Relaxed surfaces of AgNa3O2 (Ibam)

Miller indices refer to the conventional cell with roughly a = 5.5 Å, b = 10.9 Å, c = 5.9 Å. A slab's termination, or an adsorbate's site, needn't be the most stable one. Unless it was free, the lattice is the bulk crystal's, which may come from another functional.

A (121) slab with H added as an adsorbate (12 Ag, 1 H, 36 Na and 24 O atoms), relaxed in RPBE with the first 47 atoms held:
73
Lattice="8.3089 0 0 -0.7436 13.9116 0 0 0 24.7981" pbc="T T F"
Ag 5.93 1.522 6.484
Na 2.125 12.137 6.947
Na 6.762 5.472 6.982
Na 6.317 12.204 6.962
Na 0.808 1.951 7.141
Na 2.508 5.321 7.084
Na 0.359 8.77 7.14
Ag 3.353 9.441 7.63
Ag 3.734 2.533 7.703
O 0.046 11.166 7.676
O 4.299 11.332 7.738
O 7.225 0.563 7.829
O 2.739 0.673 7.824
O 0.471 4.228 7.788
O 4.756 4.357 7.808
O 2.387 7.559 7.816
O 6.827 7.535 8.042
Na 4.618 6.823 8.402
Na 6.355 9.823 8.554
Na 4.045 13.545 8.559
Na 0.049 13.35 8.697
Na 6.813 3.269 8.808
Na 0.388 6.45 8.848
Ag 1.112 10.635 9.462
Ag 1.53 3.707 9.569
Na 2.328 7.908 10.207
Na 4.137 11.172 10.217
Na 6.817 0.714 10.336
Na 2.628 0.944 10.263
Na 4.503 4.411 10.339
Na 6.459 7.635 10.416
O 4.284 6.704 11.05
O 6.104 10.008 11.029
Ag 7.151 11.861 11.036
O 3.888 13.661 10.959
O -0.105 13.749 11.123
O 6.555 3.052 11.175
O 2.166 10.098 11.248
O 2.562 3.141 11.339
Ag 7.608 4.941 11.263
O 0.346 6.793 11.27
Na -0.009 9.166 11.882
Na 4.566 1.946 12.035
Na 0.376 2.175 11.963
Na 1.947 12.39 11.959
Na 2.313 5.63 12.081
Na 4.122 8.894 12.091
Ag 4.921 13.101 12.735
Ag 5.316 6.15 12.832
Na 6.024 10.416 13.529
Na -0.354 13.733 13.508
Na 6.419 3.404 13.595
Na 0.033 6.677 13.655
Na 2.319 3.173 13.769
Na 1.981 10.161 13.751
O 0.04 2.247 14.373
O -0.383 9.252 14.439
O 1.711 12.393 14.421
O 4.447 2.264 14.457
O 2.041 5.516 14.549
O 4.046 9.245 14.491
O 5.993 12.565 14.521
Ag 3.38 0.407 14.62
O 6.37 5.635 14.638
Ag 2.988 7.39 14.655
Na 6.361 0.963 15.2
Na 5.876 7.887 15.222
H 0.172 8.899 15.156
Na 4.269 4.555 15.329
Na 3.91 11.603 15.279
Na 0.121 4.443 15.446
Na -0.268 11.753 15.441
Ag 1.112 1.44 16.13

A (121) slab with H added as an adsorbate (12 Ag, 1 H, 36 Na and 24 O atoms), relaxed in RPBE with the first 47 atoms held:
73
Lattice="8.3089 0 0 -0.7436 13.9116 0 0 0 24.7981" pbc="T T F"
Ag 5.93 1.522 6.484
Na 2.125 12.137 6.947
Na 6.762 5.472 6.982
Na 6.317 12.204 6.962
Na 0.808 1.951 7.141
Na 2.508 5.321 7.084
Na 0.359 8.77 7.14
Ag 3.353 9.441 7.63
Ag 3.734 2.533 7.703
O 0.046 11.166 7.676
O 4.299 11.332 7.738
O 7.225 0.563 7.829
O 2.739 0.673 7.824
O 0.471 4.228 7.788
O 4.756 4.357 7.808
O 2.387 7.559 7.816
O 6.827 7.535 8.042
Na 4.618 6.823 8.402
Na 6.355 9.823 8.554
Na 4.045 13.545 8.559
Na 0.049 13.35 8.697
Na 6.813 3.269 8.808
Na 0.388 6.45 8.848
Ag 1.112 10.635 9.462
Ag 1.53 3.707 9.569
Na 2.328 7.908 10.207
Na 4.137 11.172 10.217
Na 6.817 0.714 10.336
Na 2.628 0.944 10.263
Na 4.503 4.411 10.339
Na 6.459 7.635 10.416
O 4.284 6.704 11.05
O 6.104 10.008 11.029
Ag 7.151 11.861 11.036
O 3.888 13.661 10.959
O -0.105 13.749 11.123
O 6.555 3.052 11.175
O 2.166 10.098 11.248
O 2.562 3.141 11.339
Ag 7.608 4.941 11.263
O 0.346 6.793 11.27
Na -0.009 9.166 11.882
Na 4.566 1.946 12.035
Na 0.376 2.175 11.963
Na 1.947 12.39 11.959
Na 2.313 5.63 12.081
Na 4.122 8.894 12.091
Ag 4.929 13.098 12.726
Ag 5.291 6.142 12.857
Na 6.089 10.384 13.446
Na 6.412 3.359 13.514
Na -0.327 13.645 13.565
Na -0.063 6.979 13.727
Na 2.345 3.054 13.816
Na 1.815 10.042 13.87
O -0.374 9.228 14.268
O 0.04 2.265 14.369
O 4.48 2.24 14.47
O 4.079 9.26 14.476
O 1.697 12.402 14.453
O 5.987 12.557 14.5
Ag 3.398 0.371 14.637
O 6.368 5.607 14.631
Ag 3.157 7.436 14.782
O 2.155 5.455 15.02
Na 6.394 0.905 15.184
Na 6.11 8.077 15.216
Na 3.918 11.55 15.203
Na -0.296 11.37 15.313
Na -0.143 4.348 15.445
Na 4.501 4.4 15.439
H 2.038 5.507 15.987
Ag 1.167 1.526 16.147

A (121) slab (12 Ag, 36 Na and 24 O atoms), relaxed in RPBE with the first 47 atoms held:
72
Lattice="8.3089 0 0 -0.7436 13.9116 0 0 0 24.7981" pbc="T T F"
Ag 5.93 1.522 6.484
Na 2.125 12.137 6.947
Na 6.762 5.472 6.982
Na 6.317 12.204 6.962
Na 0.808 1.951 7.141
Na 2.508 5.321 7.084
Na 0.359 8.77 7.14
Ag 3.353 9.441 7.63
Ag 3.734 2.533 7.703
O 0.046 11.166 7.676
O 4.299 11.332 7.738
O 7.225 0.563 7.829
O 2.739 0.673 7.824
O 0.471 4.228 7.788
O 4.756 4.357 7.808
O 2.387 7.559 7.816
O 6.827 7.535 8.042
Na 4.618 6.823 8.402
Na 6.355 9.823 8.554
Na 4.045 13.545 8.559
Na 0.049 13.35 8.697
Na 6.813 3.269 8.808
Na 0.388 6.45 8.848
Ag 1.112 10.635 9.462
Ag 1.53 3.707 9.569
Na 2.328 7.908 10.207
Na 4.137 11.172 10.217
Na 6.817 0.714 10.336
Na 2.628 0.944 10.263
Na 4.503 4.411 10.339
Na 6.459 7.635 10.416
O 4.284 6.704 11.05
O 6.104 10.008 11.029
Ag 7.151 11.861 11.036
O 3.888 13.661 10.959
O -0.105 13.749 11.123
O 6.555 3.052 11.175
O 2.166 10.098 11.248
O 2.562 3.141 11.339
Ag 7.608 4.941 11.263
O 0.346 6.793 11.27
Na -0.009 9.166 11.882
Na 4.566 1.946 12.035
Na 0.376 2.175 11.963
Na 1.947 12.39 11.959
Na 2.313 5.63 12.081
Na 4.122 8.894 12.091
Ag 4.926 13.091 12.724
Ag 5.338 6.164 12.835
Na 6.071 10.347 13.458
Na -0.363 13.53 13.49
Na 6.409 3.446 13.603
Na 2.402 3.254 13.745
Na 0.099 6.974 13.748
Na 1.841 9.974 13.898
O -0.369 9.26 14.259
O 4.453 2.214 14.468
O -0.031 2.324 14.478
O 4.07 9.239 14.487
O 1.694 12.444 14.49
O 5.987 12.571 14.505
Ag 3.458 0.356 14.585
O 2.155 5.467 14.564
O 6.405 5.633 14.621
Ag 3.108 7.355 14.672
Na 6.379 0.937 15.161
Na 6.099 8.028 15.157
Na 3.95 11.481 15.215
Na 0.135 4.602 15.346
Na 4.331 4.657 15.346
Na -0.289 11.333 15.315
Ag 1.259 1.345 15.814
